Relaxed structures from a DFT study of gaseous GaH2(PH3); name: dihydrido(phosphine)gallium

They can include metastable forms and fragments. An ion may have rearranged or come apart. Learned potentials proposed many of the starting structures.

The neutral form of GaH2(PH3) (1 Ga, 5 H and 1 P atoms, doublet), relaxed in ωB97X-D3(BJ):
7
pbc="F F F"
Ga -1.596 0.278 0.039
H -2.041 -1.071 0.726
H -1.569 1.655 0.809
P 0.816 -0.135 -0.255
H 1.8 -0.34 0.739
H 1.11 -1.247 -1.063
H 1.48 0.859 -0.995

The cation of GaH2(PH3) (1 Ga, 5 H and 1 P atoms, charge +1, singlet), relaxed in ωB97X-D3(BJ):
7
pbc="F F F"
Ga -1.26 0.195 0.827
H -1.902 -1.178 1.061
H -1.397 1.69 1.145
P 0.765 -0.119 -0.53
H 1.917 -0.32 0.245
H 0.76 -1.224 -1.391
H 1.118 0.955 -1.357

The anion of GaH2(PH3) (1 Ga, 5 H and 1 P atoms, charge -1, singlet), relaxed in ωB97X-D3(BJ):
7
pbc="F F F"
Ga -1.724 -0.073 -0.461
H -1.833 -1.372 0.601
H -1.87 1.174 0.66
P 0.796 0.02 -0.105
H 1.79 0.031 0.937
H 1.502 -0.932 -0.879
H 1.339 1.152 -0.754
